Relaxed structures from a DFT study of a neutral Ga atom on Ge's site in H-covered Ge(111)

They can include metastable forms and reference structures, such as a clean host or a free molecule. Learned potentials proposed many of the starting structures, and made any amorphous part.

A slab (GaGe107H18), relaxed in r2SCAN+rVV10 with the first 27 atoms held:
126
Lattice="12.0007 0 0 -6.0004 10.3929 0 0 0 32.5" pbc="T T F"
H 0 2.309 6
H 4 2.309 6
H 8.001 2.309 6
H -2 5.774 6
H 2 5.774 6
H 6 5.774 6
H -4 9.238 6
H 0 9.238 6
H 4 9.238 6
Ge 0 2.309 7.54
Ge 4 2.309 7.54
Ge 8.001 2.309 7.54
Ge -2 5.774 7.54
Ge 2 5.774 7.54
Ge 6 5.774 7.54
Ge -4 9.238 7.54
Ge 0 9.238 7.54
Ge 4 9.238 7.54
Ge 2 1.155 8.357
Ge 6 1.155 8.357
Ge 10.001 1.155 8.357
Ge 0 4.619 8.357
Ge 4 4.619 8.357
Ge 8.001 4.619 8.357
Ge -2 8.083 8.357
Ge 2 8.083 8.357
Ge 6 8.083 8.357
Ge 2.004 1.153 10.795
Ge 6.004 1.153 10.794
Ge 10.005 1.153 10.794
Ge 0.004 4.617 10.794
Ge 4.004 4.617 10.794
Ge 8.004 4.617 10.794
Ge -1.997 8.081 10.795
Ge 2.004 8.081 10.794
Ge 6.004 8.081 10.795
Ge -1.996 3.462 11.613
Ge 2.004 3.462 11.614
Ge 6.004 3.462 11.613
Ge -3.996 6.926 11.614
Ge 0.004 6.926 11.613
Ge 4.004 6.926 11.614
Ge -5.996 10.39 11.615
Ge -1.996 10.39 11.614
Ge 2.005 10.391 11.613
Ge -1.992 3.459 14.06
Ge 2.008 3.46 14.061
Ge 6.008 3.46 14.059
Ge -3.992 6.924 14.062
Ge 0.009 6.924 14.06
Ge 4.008 6.924 14.061
Ge -5.992 10.388 14.062
Ge -1.992 10.388 14.061
Ge 2.008 10.388 14.06
Ge 0.007 2.306 14.883
Ge 4.008 2.305 14.882
Ge 8.008 2.305 14.88
Ge -1.992 5.769 14.882
Ge 2.008 5.769 14.883
Ge 6.008 5.769 14.882
Ge -3.992 9.234 14.884
Ge 0.009 9.233 14.882
Ge 4.007 9.234 14.883
Ge 0.012 2.305 17.33
Ge 4.013 2.304 17.329
Ge 8.013 2.302 17.327
Ge -1.985 5.764 17.33
Ge 2.012 5.766 17.331
Ge 6.012 5.766 17.329
Ge -3.986 9.23 17.333
Ge 0.016 9.23 17.33
Ge 4.01 9.23 17.33
Ge 6.01 1.149 18.153
Ge 10.01 1.149 18.153
Ge 2.009 1.151 18.154
Ge 0.012 4.614 18.162
Ge 4.009 4.614 18.159
Ge 8.01 4.613 18.153
Ge -1.987 8.076 18.155
Ge 2.011 8.075 18.162
Ge 6.008 8.077 18.154
Ge 6.019 1.146 20.597
Ge 10.014 1.147 20.598
Ge 2.019 1.153 20.597
Ge 0.026 4.615 20.608
Ge 4.011 4.613 20.604
Ge 8.018 4.608 20.597
Ge -1.969 8.065 20.597
Ge 2.016 8.063 20.608
Ge 6.011 8.068 20.597
Ge -1.984 3.461 21.426
Ge 6.008 3.46 21.429
Ge -3.988 6.926 21.416
Ge -5.99 10.387 21.417
Ge -1.992 10.383 21.416
Ge 2.011 10.381 21.426
Ge 2.011 3.46 21.463
Ge 0.014 6.921 21.466
Ge 4.009 6.922 21.462
Ge -3.976 6.909 23.848
Ge -5.982 10.383 23.849
Ge -1.971 10.382 23.848
Ge -1.97 3.461 23.864
Ge 2.035 3.516 23.897
Ge 6.018 3.455 23.868
Ge 0.087 6.879 23.904
Ge 3.973 6.873 23.896
Ge 2.018 10.369 23.864
Ge 0.036 2.308 24.633
Ge 3.997 2.296 24.63
Ge 8.021 2.298 24.635
Ge -1.973 5.789 24.628
Ge 6.011 5.784 24.63
Ge -3.984 9.229 24.622
Ge 0 9.208 24.629
Ge 4.02 9.208 24.632
Ga 2.009 5.769 24.879
H 0.002 2.281 26.174
H 4.031 2.271 26.171
H 8.023 2.297 26.176
H -2.017 5.765 26.169
H 6.05 5.768 26.171
H -3.984 9.23 26.163
H -0.001 9.258 26.17
H 4.027 9.251 26.174
H 2.024 5.76 26.436

A slab (GaGe107H18), relaxed in r2SCAN+rVV10 with the first 27 atoms held:
126
Lattice="12.0007 0 0 -6.0004 10.3929 0 0 0 32.5" pbc="T T F"
H 0 2.309 6
H 4 2.309 6
H 8.001 2.309 6
H -2 5.774 6
H 2 5.774 6
H 6 5.774 6
H -4 9.238 6
H 0 9.238 6
H 4 9.238 6
Ge 0 2.309 7.54
Ge 4 2.309 7.54
Ge 8.001 2.309 7.54
Ge -2 5.774 7.54
Ge 2 5.774 7.54
Ge 6 5.774 7.54
Ge -4 9.238 7.54
Ge 0 9.238 7.54
Ge 4 9.238 7.54
Ge 2 1.155 8.357
Ge 6 1.155 8.357
Ge 10.001 1.155 8.357
Ge 0 4.619 8.357
Ge 4 4.619 8.357
Ge 8.001 4.619 8.357
Ge -2 8.083 8.357
Ge 2 8.083 8.357
Ge 6 8.083 8.357
Ge 2.004 1.153 10.794
Ge 6.004 1.153 10.795
Ge 10.004 1.153 10.795
Ge 0.004 4.617 10.794
Ge 4.003 4.617 10.795
Ge 8.004 4.617 10.795
Ge -1.997 8.081 10.795
Ge 2.003 8.081 10.795
Ge 6.004 8.081 10.794
Ge -1.996 3.463 11.615
Ge 2.004 3.462 11.614
Ge 6.004 3.463 11.614
Ge -3.997 6.926 11.615
Ge 0.003 6.926 11.614
Ge 4.004 6.926 11.614
Ge -5.996 10.39 11.614
Ge -1.996 10.39 11.614
Ge 2.004 10.391 11.614
Ge -1.992 3.46 14.062
Ge 2.007 3.46 14.061
Ge 6.008 3.46 14.061
Ge -3.993 6.924 14.062
Ge 0.007 6.924 14.061
Ge 4.008 6.924 14.061
Ge -5.993 10.388 14.061
Ge -1.993 10.388 14.061
Ge 2.008 10.388 14.061
Ge 0.006 2.305 14.883
Ge 4.007 2.305 14.883
Ge 8.007 2.306 14.883
Ge -1.994 5.77 14.885
Ge 2.007 5.77 14.883
Ge 6.007 5.77 14.885
Ge -3.994 9.234 14.885
Ge 0.006 9.234 14.883
Ge 4.007 9.234 14.883
Ge 0.014 2.304 17.33
Ge 4.01 2.304 17.329
Ge 8.013 2.302 17.33
Ge -1.986 5.766 17.333
Ge 2.012 5.764 17.329
Ge 6.011 5.766 17.333
Ge -3.988 9.233 17.332
Ge 0.012 9.231 17.33
Ge 4.012 9.231 17.33
Ge 2.008 1.151 18.162
Ge 6.007 1.151 18.156
Ge 10.011 1.15 18.155
Ge 0.01 4.613 18.161
Ge 4.008 4.614 18.162
Ge 8.009 4.614 18.158
Ge -1.992 8.078 18.158
Ge 2.009 8.077 18.155
Ge 6.008 8.079 18.159
Ge 6.014 1.147 20.6
Ge 10.02 1.148 20.599
Ge 2.019 1.179 20.605
Ge 0.047 4.592 20.604
Ge 3.989 4.591 20.605
Ge 8.017 4.604 20.603
Ge -1.979 8.076 20.603
Ge 2.016 8.071 20.599
Ge 6.014 8.075 20.603
Ge 0.018 0.003 21.429
Ge 4.001 0.001 21.43
Ge -1.978 3.463 21.426
Ge 6 3.463 21.43
Ge -3.99 6.922 21.422
Ge 0.012 6.911 21.426
Ge 4.007 6.912 21.429
Ge 2.011 10.387 21.423
Ge 2.008 3.46 21.537
Ge 0.02 0.01 23.865
Ge 4.036 0.012 23.867
Ge -1.964 3.432 23.862
Ge 6.008 3.428 23.867
Ge -3.978 6.916 23.858
Ge 0.047 6.914 23.863
Ge 4.002 6.908 23.865
Ge 2.023 10.38 23.861
Ga 2.029 3.448 23.986
Ge 8.018 2.311 24.631
Ge -1.975 5.76 24.626
Ge 6.01 5.757 24.629
Ge -3.98 9.239 24.629
Ge 0.008 9.224 24.631
Ge 4.024 9.225 24.633
Ge 0.01 2.305 24.71
Ge 4.017 2.301 24.712
Ge 2.01 5.769 24.71
H -0.203 2.183 26.235
H 4.237 2.173 26.235
H 8.021 2.3 26.173
H -1.984 5.765 26.169
H 6.02 5.766 26.171
H 2.009 6.014 26.235
H -3.983 9.226 26.172
H 0.019 9.227 26.173
H 4.019 9.228 26.175

A slab (GaGe107H18), relaxed in r2SCAN+rVV10 with the first 27 atoms held:
126
Lattice="12.0007 0 0 -6.0004 10.3929 0 0 0 32.5" pbc="T T F"
H 0 2.309 6
H 4 2.309 6
H 8.001 2.309 6
H -2 5.774 6
H 2 5.774 6
H 6 5.774 6
H -4 9.238 6
H 0 9.238 6
H 4 9.238 6
Ge 0 2.309 7.54
Ge 4 2.309 7.54
Ge 8.001 2.309 7.54
Ge -2 5.774 7.54
Ge 2 5.774 7.54
Ge 6 5.774 7.54
Ge -4 9.238 7.54
Ge 0 9.238 7.54
Ge 4 9.238 7.54
Ge 2 1.155 8.357
Ge 6 1.155 8.357
Ge 10.001 1.155 8.357
Ge 0 4.619 8.357
Ge 4 4.619 8.357
Ge 8.001 4.619 8.357
Ge -2 8.083 8.357
Ge 2 8.083 8.357
Ge 6 8.083 8.357
Ge 2.004 1.153 10.795
Ge 6.004 1.153 10.795
Ge 10.004 1.153 10.795
Ge 0.004 4.617 10.795
Ge 4.004 4.617 10.795
Ge 8.004 4.616 10.794
Ge -1.996 8.082 10.794
Ge 2.004 8.082 10.795
Ge 6.003 8.082 10.794
Ge -1.996 3.462 11.615
Ge 2.004 3.462 11.616
Ge 6.004 3.462 11.615
Ge -3.996 6.926 11.61
Ge 0.004 6.926 11.615
Ge 4.004 6.927 11.616
Ge -5.997 10.391 11.615
Ge -1.996 10.391 11.614
Ge 2.004 10.391 11.616
Ge -1.991 3.459 14.062
Ge 2.008 3.46 14.063
Ge 6.008 3.46 14.062
Ge -3.992 6.924 14.053
Ge 0.009 6.923 14.062
Ge 4.007 6.924 14.063
Ge -5.993 10.389 14.062
Ge -1.992 10.389 14.061
Ge 2.008 10.389 14.063
Ge 0.007 2.306 14.889
Ge 4.006 2.306 14.888
Ge 8.007 2.307 14.887
Ge -1.997 5.772 14.881
Ge 2.007 5.769 14.889
Ge 6.009 5.772 14.881
Ge -3.994 9.232 14.881
Ge 0.005 9.234 14.886
Ge 4.007 9.235 14.886
Ge 0.019 2.307 17.336
Ge 4.007 2.306 17.334
Ge 8.013 2.302 17.334
Ge -1.985 5.765 17.326
Ge 2.011 5.758 17.336
Ge 6.014 5.766 17.326
Ge -3.987 9.231 17.326
Ge 0.012 9.231 17.334
Ge 4.01 9.232 17.334
Ge 2.007 1.142 18.172
Ge 6.004 1.153 18.16
Ge 10.013 1.153 18.158
Ge 0 4.619 18.173
Ge 4.015 4.62 18.172
Ge 8.009 4.618 18.159
Ge -1.995 8.077 18.159
Ge 2.008 8.073 18.158
Ge 6.008 8.079 18.159
Ge 6.012 1.148 20.605
Ge 2.025 1.181 20.608
Ge 10.024 1.151 20.604
Ge 0.056 4.587 20.61
Ge 3.991 4.585 20.608
Ge 8.019 4.602 20.604
Ge -1.976 8.076 20.604
Ge 2.015 8.065 20.604
Ge 6.013 8.076 20.604
Ge 0.027 0.003 21.418
Ge -1.976 3.476 21.412
Ge 6.001 3.473 21.414
Ge -3.99 6.923 21.418
Ge 0.002 6.902 21.411
Ge 4.011 6.904 21.418
Ge -2.007 10.388 21.414
Ge 2.012 10.386 21.417
Ga 2.007 3.462 21.485
Ge 0.02 0.002 23.859
Ge 4.02 0.001 23.856
Ge -1.969 3.447 23.853
Ge 6.009 3.447 23.856
Ge 2.022 3.452 23.907
Ge -3.981 6.918 23.856
Ge 0.03 6.911 23.853
Ge 4.009 6.91 23.859
Ge 2.019 10.383 23.856
Ge 8.018 2.306 24.634
Ge -1.98 5.763 24.635
Ge 6.015 5.762 24.638
Ge -3.982 9.232 24.638
Ge 0.012 9.225 24.634
Ge 4.02 9.227 24.635
Ge 0.017 2.303 24.694
Ge 4.017 2.3 24.694
Ge 2.014 5.763 24.693
H -0.086 2.245 26.232
H 4.124 2.238 26.232
H 8.021 2.299 26.176
H -1.984 5.765 26.178
H 6.022 5.767 26.18
H 2.013 5.881 26.232
H -3.983 9.224 26.18
H 0.019 9.227 26.177
H 4.016 9.229 26.177

A slab (GaGe107H18), relaxed in r2SCAN+rVV10 with the first 27 atoms held:
126
Lattice="12.0007 0 0 -6.0004 10.3929 0 0 0 32.5" pbc="T T F"
H 0 2.309 6
H 4 2.309 6
H 8.001 2.309 6
H -2 5.774 6
H 2 5.774 6
H 6 5.774 6
H -4 9.238 6
H 0 9.238 6
H 4 9.238 6
Ge 0 2.309 7.54
Ge 4 2.309 7.54
Ge 8.001 2.309 7.54
Ge -2 5.774 7.54
Ge 2 5.774 7.54
Ge 6 5.774 7.54
Ge -4 9.238 7.54
Ge 0 9.238 7.54
Ge 4 9.238 7.54
Ge 2 1.155 8.357
Ge 6 1.155 8.357
Ge 10.001 1.155 8.357
Ge 0 4.619 8.357
Ge 4 4.619 8.357
Ge 8.001 4.619 8.357
Ge -2 8.083 8.357
Ge 2 8.083 8.357
Ge 6 8.083 8.357
Ge 2.004 1.153 10.795
Ge 6.004 1.153 10.796
Ge 10.004 1.153 10.795
Ge 0.004 4.617 10.795
Ge 4.004 4.617 10.795
Ge 8.004 4.617 10.795
Ge -1.997 8.081 10.795
Ge 2.004 8.082 10.795
Ge 6.004 8.081 10.79
Ge -1.997 3.462 11.616
Ge 2.005 3.462 11.615
Ge 6.004 3.463 11.617
Ge -3.999 6.928 11.613
Ge 0.004 6.927 11.615
Ge 4.006 6.928 11.613
Ge -5.997 10.388 11.612
Ge -1.997 10.391 11.616
Ge 2.004 10.391 11.617
Ge -1.991 3.461 14.062
Ge 2.007 3.46 14.061
Ge 6.009 3.46 14.065
Ge -3.995 6.926 14.058
Ge 0.008 6.922 14.062
Ge 4.011 6.926 14.058
Ge -5.992 10.385 14.058
Ge -1.992 10.388 14.064
Ge 2.008 10.389 14.065
Ge 0.006 2.299 14.881
Ge 4.005 2.307 14.889
Ge 8.008 2.307 14.888
Ge -2 5.774 14.88
Ge 2.012 5.774 14.881
Ge 6.006 5.771 14.89
Ge -3.995 9.235 14.89
Ge 0.006 9.233 14.888
Ge 4.007 9.235 14.889
Ge 0.015 2.321 17.322
Ge 4.01 2.304 17.337
Ge 8.016 2.305 17.336
Ge -1.972 5.757 17.321
Ge 1.997 5.755 17.322
Ge 6.013 5.761 17.34
Ge -3.983 9.234 17.34
Ge 0.012 9.228 17.336
Ge 4.011 9.232 17.339
Ge 6.009 1.15 18.158
Ge 2 1.157 18.166
Ge 10.016 1.157 18.163
Ge 0.005 4.616 18.185
Ge 3.999 4.619 18.166
Ge 8.018 4.619 18.163
Ge -1.991 8.068 18.163
Ge 2.006 8.069 18.162
Ge 6.009 8.079 18.159
Ge 6.019 1.144 20.604
Ge 2.03 1.164 20.614
Ge 10.017 1.162 20.61
Ga 0.024 4.605 20.601
Ge 4.007 4.589 20.614
Ge 8.029 4.592 20.612
Ge -1.962 8.072 20.612
Ge 2.001 8.066 20.609
Ge 6.018 8.073 20.604
Ge 0.015 0.002 21.418
Ge -1.969 3.477 21.434
Ge 1.985 3.473 21.433
Ge 6.012 3.463 21.421
Ge -3.982 6.918 21.416
Ge 0.005 6.896 21.434
Ge 4.006 6.915 21.418
Ge -1.993 10.384 21.421
Ge 2.015 10.384 21.424
Ge 2.033 3.445 23.867
Ge 6.02 3.448 23.862
Ge 10.009 3.446 23.867
Ge -3.976 6.915 23.856
Ge 0.02 6.931 23.867
Ge 4.015 6.914 23.858
Ge -5.98 10.388 23.858
Ge -1.976 10.384 23.862
Ge 2.018 10.383 23.865
Ge 6.018 5.764 24.641
Ge -3.983 9.228 24.641
Ge 4.02 9.227 24.642
Ge 0.018 2.305 24.653
Ge 4.022 2.297 24.669
Ge 8.012 2.298 24.669
Ge -1.98 5.762 24.653
Ge 2.013 5.76 24.653
Ge 0.016 9.234 24.669
H 0.017 2.284 26.195
H 4.061 2.275 26.211
H 7.98 2.28 26.211
H -1.996 5.771 26.196
H 2.031 5.772 26.195
H 6.02 5.766 26.184
H -3.983 9.226 26.184
H 4.024 9.225 26.184
H 0.015 9.271 26.211

A slab (GaGe107H18), relaxed in r2SCAN+rVV10 with the first 27 atoms held:
126
Lattice="12.0007 0 0 -6.0004 10.3929 0 0 0 32.5" pbc="T T F"
H 0 2.309 6
H 4 2.309 6
H 8.001 2.309 6
H -2 5.774 6
H 2 5.774 6
H 6 5.774 6
H -4 9.238 6
H 0 9.238 6
H 4 9.238 6
Ge 0 2.309 7.54
Ge 4 2.309 7.54
Ge 8.001 2.309 7.54
Ge -2 5.774 7.54
Ge 2 5.774 7.54
Ge 6 5.774 7.54
Ge -4 9.238 7.54
Ge 0 9.238 7.54
Ge 4 9.238 7.54
Ge 2 1.155 8.357
Ge 6 1.155 8.357
Ge 10.001 1.155 8.357
Ge 0 4.619 8.357
Ge 4 4.619 8.357
Ge 8.001 4.619 8.357
Ge -2 8.083 8.357
Ge 2 8.083 8.357
Ge 6 8.083 8.357
Ge 2.008 1.172 10.787
Ge 6.003 1.153 10.796
Ge 10.009 1.154 10.796
Ge 0.023 4.606 10.787
Ge 3.989 4.604 10.787
Ge 8.006 4.611 10.797
Ge -1.99 8.083 10.797
Ge 2.005 8.077 10.796
Ge 6.004 8.081 10.797
Ge 0.009 0.005 11.621
Ge 3.995 0.004 11.623
Ge -1.99 3.468 11.622
Ge 5.994 3.467 11.624
Ge -3.998 6.927 11.616
Ge 0.003 6.918 11.622
Ge 4.001 6.918 11.621
Ge 2.003 10.392 11.617
Ge 2 3.465 11.65
Ge 0.009 0.01 14.069
Ge 4.023 0.012 14.073
Ge -1.98 3.441 14.072
Ge 6.002 3.439 14.073
Ga 2.017 3.454 14.062
Ge -3.989 6.923 14.063
Ge 0.03 6.922 14.072
Ge 3.996 6.916 14.069
Ge 2.012 10.386 14.064
Ge 0.024 2.324 14.888
Ge 3.979 2.322 14.886
Ge 8.005 2.312 14.882
Ge 1.999 5.745 14.888
Ge -1.989 5.768 14.877
Ge 6 5.764 14.879
Ge -3.992 9.243 14.879
Ge 0 9.233 14.882
Ge 4.009 9.233 14.884
Ge 0.003 2.293 17.324
Ge 4.028 2.293 17.323
Ge 8.015 2.296 17.331
Ge -1.981 5.763 17.326
Ge 2.015 5.779 17.324
Ge 6.011 5.763 17.327
Ge -3.985 9.235 17.327
Ge 0.018 9.232 17.33
Ge 4.014 9.23 17.332
Ge 2.012 1.156 18.15
Ge 4.006 4.608 18.15
Ge 6.012 1.148 18.169
Ge 10.008 1.147 18.168
Ge 0.016 4.609 18.152
Ge 8.012 4.612 18.151
Ge -1.989 8.077 18.151
Ge 2.01 8.081 18.168
Ge 6.013 8.076 18.151
Ge 2.016 1.145 20.596
Ge 6.023 1.142 20.612
Ge 10.012 1.142 20.611
Ge 0.016 4.61 20.598
Ge 4.017 4.61 20.596
Ge 8.017 4.608 20.598
Ge -1.983 8.074 20.598
Ge 2.017 8.08 20.611
Ge 6.016 8.074 20.599
Ge -1.984 3.456 21.424
Ge 2.016 3.455 21.42
Ge 6.015 3.456 21.424
Ge -3.985 6.919 21.42
Ge 0.015 6.919 21.424
Ge 4.016 6.919 21.423
Ge -5.984 10.384 21.423
Ge -1.986 10.384 21.423
Ge 2.015 10.384 21.447
Ge -1.982 3.454 23.865
Ge 2.018 3.454 23.861
Ge 6.02 3.455 23.865
Ge -3.982 6.918 23.861
Ge 0.018 6.919 23.865
Ge 4.02 6.918 23.864
Ge -5.981 10.382 23.864
Ge -1.982 10.382 23.864
Ge 2.019 10.383 23.886
Ge 0.02 2.299 24.648
Ge 4.019 2.299 24.647
Ge -1.981 5.763 24.649
Ge 2.019 5.763 24.647
Ge 6.02 5.764 24.649
Ge -3.981 9.227 24.649
Ge 8.02 2.303 24.657
Ge 0.015 9.226 24.657
Ge 4.023 9.225 24.656
H 0.023 2.297 26.19
H 4.02 2.298 26.189
H 8.022 2.316 26.2
H -1.982 5.764 26.191
H 2.022 5.76 26.19
H 6.025 5.765 26.192
H -3.979 9.222 26.191
H 0.005 9.218 26.2
H 4.038 9.216 26.198

A slab (GaGe107H17), relaxed in r2SCAN+rVV10 with the first 27 atoms held:
125
Lattice="12.0007 0 0 -6.0004 10.3929 0 0 0 32.5" pbc="T T F"
H 0 2.309 6
H 4 2.309 6
H 8.001 2.309 6
H -2 5.774 6
H 2 5.774 6
H 6 5.774 6
H -4 9.238 6
H 0 9.238 6
H 4 9.238 6
Ge 0 2.309 7.54
Ge 4 2.309 7.54
Ge 8.001 2.309 7.54
Ge -2 5.774 7.54
Ge 2 5.774 7.54
Ge 6 5.774 7.54
Ge -4 9.238 7.54
Ge 0 9.238 7.54
Ge 4 9.238 7.54
Ge 2 1.155 8.357
Ge 6 1.155 8.357
Ge 10.001 1.155 8.357
Ge 0 4.619 8.357
Ge 4 4.619 8.357
Ge 8.001 4.619 8.357
Ge -2 8.083 8.357
Ge 2 8.083 8.357
Ge 6 8.083 8.357
Ge 2.003 1.153 10.795
Ge 6.004 1.153 10.794
Ge 10.003 1.153 10.794
Ge 0.003 4.617 10.795
Ge 4.003 4.617 10.795
Ge 8.003 4.617 10.794
Ge -1.997 8.081 10.795
Ge 2.003 8.081 10.795
Ge 6.003 8.081 10.795
Ge -1.996 3.462 11.612
Ge 2.004 3.461 11.613
Ge 6.004 3.462 11.612
Ge -3.996 6.925 11.611
Ge 0.004 6.925 11.613
Ge 4.005 6.926 11.613
Ge -5.997 10.39 11.611
Ge -1.995 10.391 11.611
Ge 2.004 10.39 11.611
Ge -1.993 3.46 14.06
Ge 2.007 3.46 14.061
Ge 6.007 3.459 14.059
Ge -3.993 6.922 14.059
Ge 0.008 6.924 14.061
Ge 4.007 6.924 14.061
Ge -5.995 10.389 14.059
Ge -1.991 10.389 14.059
Ge 2.008 10.388 14.059
Ge 0.008 2.305 14.878
Ge 4.009 2.305 14.878
Ge 8.009 2.304 14.877
Ge -1.991 5.768 14.878
Ge 2.009 5.768 14.881
Ge 6.008 5.767 14.878
Ge -3.992 9.232 14.869
Ge 0.01 9.232 14.878
Ge 4.008 9.233 14.878
Ge 0.012 2.304 17.327
Ge 4.012 2.304 17.328
Ge 8.012 2.302 17.325
Ge -1.987 5.765 17.327
Ge 2.012 5.767 17.331
Ge 6.01 5.764 17.328
Ge -3.988 9.231 17.314
Ge 0.014 9.23 17.327
Ge 4.01 9.231 17.327
Ge 2.013 1.145 18.135
Ge 6.014 1.146 18.143
Ge 10.014 1.147 18.143
Ge 8.013 4.61 18.143
Ge -1.988 8.075 18.135
Ge 6.015 8.076 18.134
Ge 0.015 4.612 18.153
Ge 4.011 4.611 18.154
Ge 2.014 8.074 18.152
Ge 2.017 1.14 20.579
Ge 6.017 1.145 20.59
Ge 10.017 1.145 20.591
Ge 0.02 4.612 20.604
Ge 4.013 4.612 20.605
Ge 8.017 4.609 20.591
Ge -1.989 8.077 20.58
Ge 2.016 8.069 20.604
Ge 6.022 8.077 20.578
Ge 2.018 3.441 21.422
Ge -1.982 3.453 21.409
Ge 6.018 3.453 21.41
Ge -3.983 6.919 21.404
Ge 0.007 6.924 21.422
Ge 4.03 6.926 21.419
Ge -5.982 10.382 21.404
Ge -1.983 10.382 21.403
Ge 2.018 10.382 21.41
Ge -1.981 3.453 23.85
Ge -3.982 6.918 23.844
Ge -5.982 10.38 23.843
Ge -1.982 10.381 23.843
Ge 2.019 3.403 23.886
Ge 6.02 3.453 23.85
Ge -0.023 6.941 23.885
Ge 4.058 6.94 23.883
Ge 2.02 10.381 23.851
Ga 2.018 5.759 24.253
Ge 0.008 2.278 24.634
Ge 4.033 2.278 24.633
Ge 8.022 2.297 24.632
Ge -2.002 5.761 24.633
Ge 6.04 5.761 24.633
Ge -3.98 9.226 24.626
Ge 0.01 9.245 24.633
Ge 4.03 9.243 24.634
H 0.003 2.264 26.176
H 4.042 2.264 26.175
H 8.025 2.297 26.174
H -2.014 5.758 26.176
H 6.057 5.759 26.175
H -3.977 9.226 26.168
H 0.005 9.256 26.175
H 4.041 9.255 26.176
